Relaxed structures from a DFT study of TaCl5 adsorbed on β-Si3N4(0001) with 6.0 NH2 and 6.0 NH per nm²

They can include metastable forms and reference structures, such as a clean host or a free molecule. Learned potentials proposed many of the starting structures, and made any amorphous part.

A slab (Cl5H45N69Si45Ta), relaxed in r2SCAN+rVV10 with the first 60 atoms held:
165
Lattice="13.1581 0 0 -6.5791 11.3953 0 0 0 30" pbc="T T F"
H 10.907 0.976 5
H 6.859 1.361 5
H 1.971 1.461 5
H 4.328 4.775 5
H 0.28 5.159 5
H 8.55 5.26 5
H -2.251 8.573 5
H 6.859 8.957 5
H 1.971 9.058 5
H 4.546 1.866 5.36
H -0.657 2.727 5.36
H 9.268 3.005 5.359
H -2.033 5.664 5.36
H 5.922 6.525 5.36
H 2.689 6.803 5.359
H 4.546 9.463 5.36
H -0.657 10.323 5.36
H -3.89 10.602 5.359
N 8.772 0 6.197
Si 10.487 0.212 6.197
Si 7.731 1.379 6.197
Si 1.52 2.207 6.197
N -0.203 2.392 6.197
N 4.609 2.426 6.197
N 8.752 2.779 6.197
N 2.193 3.798 6.197
Si 3.908 4.011 6.197
Si 1.152 5.177 6.197
Si 8.099 6.006 6.197
N -1.97 6.225 6.197
N 6.376 6.191 6.197
N 2.173 6.577 6.197
N -4.386 7.597 6.197
Si -2.672 7.809 6.197
Si 7.731 8.975 6.197
Si 1.52 9.804 6.197
N -0.203 9.989 6.197
N 4.609 10.023 6.197
N -4.406 10.375 6.197
N 4.386 0 7.649
N 10.985 1.02 7.649
N 1.97 1.372 7.649
N 6.782 1.406 7.649
Si 5.059 1.591 7.649
Si -1.152 2.42 7.649
Si 9.251 3.586 7.649
N -2.193 3.799 7.649
N 4.406 4.818 7.649
N 0.203 5.205 7.649
N 8.549 5.171 7.649
Si -1.52 5.389 7.649
Si 5.427 6.218 7.649
Si 2.672 7.384 7.649
N 4.386 7.597 7.649
N -2.173 8.617 7.649
N 1.97 8.969 7.649
N 6.782 9.003 7.649
Si 5.059 9.188 7.649
Si -1.152 10.017 7.649
Si -3.908 11.183 7.649
Si 10.491 0.2 9.101
Si 7.737 1.389 9.101
Si 1.512 2.208 9.102
N -0.216 2.401 9.101
N 4.615 2.412 9.094
N 8.759 2.791 9.094
N 2.192 3.801 9.127
Si 3.914 3.997 9.101
Si 1.158 5.187 9.103
Si 8.084 6.011 9.099
N -1.956 6.213 9.097
N 6.358 6.191 9.094
N 2.174 6.592 9.103
N -4.384 7.599 9.126
Si -2.664 7.8 9.102
Si 7.739 8.987 9.101
Si 1.505 9.804 9.1
N -0.218 9.989 9.093
N 4.617 10.009 9.094
N -4.399 10.39 9.094
N 2.192 11.394 9.125
N 10.98 1.009 10.555
N 1.972 1.385 10.551
N 6.793 1.426 10.552
Si 5.074 1.586 10.557
Si -1.168 2.411 10.556
Si 9.241 3.608 10.55
N 10.959 3.803 10.648
N 4.409 4.798 10.553
N 0.216 5.209 10.573
N 8.536 5.183 10.55
Si -1.509 5.387 10.557
Si 5.412 6.203 10.556
Si 2.656 7.399 10.57
N -2.16 8.597 10.554
N 1.95 8.973 10.553
N 6.793 9.006 10.552
Si 5.075 9.175 10.553
Si -1.159 10.005 10.557
Si -3.91 11.199 10.555
N -2.191 11.393 10.648
N 4.376 7.59 10.656
N -0.155 2.412 11.935
N 4.573 2.45 11.943
N 8.743 2.737 11.933
N 6.425 6.219 11.929
N -0.151 10.015 11.937
N 4.574 10.048 11.93
N -4.41 10.318 11.93
Si 10.469 0.21 12.008
Si 7.716 1.373 12.018
Si 1.54 2.188 12.03
Si 3.914 4.023 12.026
Si 1.18 5.135 12.013
Si 8.114 6.01 12.017
N -2.012 6.25 11.957
N 2.151 6.529 11.974
Si -2.679 7.839 12.023
Si 7.722 8.954 12.018
Si 1.544 9.82 12.011
N 8.766 0.018 12.15
N 2.203 3.781 12.17
N -4.379 7.595 12.173
H 4.17 1.821 12.635
H -2.519 5.63 12.594
H 2.924 6.475 12.642
H 6.082 6.887 12.62
H 4.144 9.423 12.614
H -3.659 10.279 12.62
H -0.499 10.682 12.625
H 9.452 2.79 12.657
H -0.701 2.305 12.784
H -0.483 4.315 13.301
H -0.557 5.913 13.276
N 6.736 1.294 13.432
N 2.064 1.356 13.432
N 4.343 4.957 13.399
N 8.681 5.175 13.415
N -2.245 8.76 13.413
N 6.728 8.867 13.424
N 2.168 9.023 13.395
N 10.959 1.029 13.45
N 0.099 5.141 13.479
H 5.317 5.175 13.544
H 1.784 0.396 13.563
H 6.07 2.031 13.612
H 8.309 4.26 13.616
H 1.879 8.075 13.577
H -1.262 8.947 13.554
H 6.035 9.583 13.576
H 11.858 0.796 13.849
H 10.275 1.064 14.192
H 2.157 9.564 14.248
H 7.195 0.989 14.277
H 2.042 1.887 14.293
H 3.871 4.723 14.261
H 8.77 5.728 14.255
H -2.658 8.419 14.271
H 7.205 8.617 14.279
Cl -0.898 2.982 15.525
Cl -1.904 6.132 15.637
Cl 2.213 3.899 15.729
Cl 1.312 7.064 15.704
Ta 0.173 5.05 15.785
Cl 0.071 4.998 18.075

A slab (H45N69Si45), relaxed in r2SCAN+rVV10 with the first 60 atoms held:
159
Lattice="13.1581 0 0 -6.5791 11.3953 0 0 0 26" pbc="T T F"
H 10.907 0.976 5
H 6.859 1.361 5
H 1.971 1.461 5
H 4.328 4.775 5
H 0.28 5.159 5
H 8.55 5.26 5
H -2.251 8.573 5
H 6.859 8.957 5
H 1.971 9.058 5
H 4.546 1.866 5.36
H -0.657 2.727 5.36
H 9.268 3.005 5.359
H -2.033 5.664 5.36
H 5.922 6.525 5.36
H 2.689 6.803 5.359
H 4.546 9.463 5.36
H -0.657 10.323 5.36
H -3.89 10.602 5.359
N 8.772 0 6.197
Si 10.487 0.212 6.197
Si 7.731 1.379 6.197
Si 1.52 2.207 6.197
N -0.203 2.392 6.197
N 4.609 2.426 6.197
N 8.752 2.779 6.197
N 2.193 3.798 6.197
Si 3.908 4.011 6.197
Si 1.152 5.177 6.197
Si 8.099 6.006 6.197
N -1.97 6.225 6.197
N 6.376 6.191 6.197
N 2.173 6.577 6.197
N -4.386 7.597 6.197
Si -2.672 7.809 6.197
Si 7.731 8.975 6.197
Si 1.52 9.804 6.197
N -0.203 9.989 6.197
N 4.609 10.023 6.197
N -4.406 10.375 6.197
N 4.386 0 7.649
N 10.985 1.02 7.649
N 1.97 1.372 7.649
N 6.782 1.406 7.649
Si 5.059 1.591 7.649
Si -1.152 2.42 7.649
Si 9.251 3.586 7.649
N -2.193 3.799 7.649
N 4.406 4.818 7.649
N 0.203 5.205 7.649
N 8.549 5.171 7.649
Si -1.52 5.389 7.649
Si 5.427 6.218 7.649
Si 2.672 7.384 7.649
N 4.386 7.597 7.649
N -2.173 8.617 7.649
N 1.97 8.969 7.649
N 6.782 9.003 7.649
Si 5.059 9.188 7.649
Si -1.152 10.017 7.649
Si -3.908 11.183 7.649
N 8.772 0.002 9.132
Si 10.492 0.209 9.104
Si 7.733 1.392 9.106
Si 1.51 2.205 9.117
N -0.219 2.393 9.093
N 4.627 2.411 9.099
N 8.761 2.792 9.097
N 2.198 3.798 9.108
Si 3.914 3.993 9.104
Si 1.161 5.177 9.098
Si 8.091 6.002 9.104
N -1.968 6.205 9.097
N 6.366 6.202 9.101
N 2.175 6.589 9.09
N -4.384 7.597 9.141
Si -2.658 7.793 9.104
Si 7.748 8.989 9.079
Si 1.504 9.807 9.099
N -0.221 9.981 9.098
N 4.612 10.011 9.094
N -4.398 10.386 9.096
N 0.218 5.219 10.546
N 6.783 8.995 10.535
Si 5.055 9.163 10.531
N 11.01 0.988 10.564
N 1.947 1.382 10.555
N 6.796 1.413 10.563
Si 5.068 1.583 10.573
Si -1.129 2.401 10.575
Si 9.26 3.594 10.559
N 4.417 4.798 10.559
N 8.543 5.174 10.562
Si -1.495 5.373 10.555
Si 5.407 6.201 10.55
Si 2.648 7.389 10.55
N 4.369 7.589 10.636
N -2.165 8.585 10.567
N 1.961 8.977 10.554
Si -1.171 10.002 10.559
Si -3.921 11.229 10.555
N -2.197 11.387 10.643
N -2.182 3.785 10.654
N 8.764 2.713 11.94
N -2.005 6.237 11.94
N 6.416 6.249 11.94
N 2.156 6.525 11.938
Si 7.797 8.918 11.907
N -0.165 10.009 11.945
N -4.406 10.294 11.913
Si 10.49 0.228 12.024
Si 7.728 1.352 12.023
N -0.136 2.393 11.956
N 4.569 2.427 11.964
Si 3.887 3.988 12.009
Si 1.151 5.128 12.008
Si 8.102 5.973 12.033
Si -2.658 7.805 12.033
Si 1.526 9.804 12.011
N 4.577 10.007 11.973
Si 1.581 2.148 12.139
N 2.199 3.796 12.102
N 8.776 7.563 12.208
N 2.211 11.382 12.176
H 3.969 9.394 12.533
H 3.992 1.836 12.608
H 9.522 2.671 12.621
H -0.487 3.056 12.644
H 2.9 6.516 12.631
H -3.702 10.35 12.646
H -0.49 10.705 12.617
H -2.346 5.6 12.654
H 5.848 6.125 12.773
H 5.827 9.668 12.966
N 10.952 1.093 13.437
N 6.733 1.255 13.42
N 0.178 5.054 13.43
N -2.245 8.7 13.445
N 2.12 8.969 13.412
N 6.692 9.148 13.37
N 2.244 1.481 13.494
H 5.931 1.863 13.507
N 4.393 4.848 13.459
N 8.596 5.145 13.453
H 1.785 8.025 13.549
H 11.924 1.346 13.554
H 8.341 4.177 13.581
H -1.276 8.951 13.576
H 1.978 0.537 13.736
H -0.419 5.823 13.688
H 5.291 4.519 13.8
H 6.372 8.276 13.783
H 7.145 9.723 14.075
H 0.608 4.604 14.225
H 3.72 4.647 14.192
H 10.523 0.792 14.3
H 7.175 1.047 14.302
H 8.622 5.665 14.316
H -2.666 8.377 14.305
H 2.046 9.51 14.263
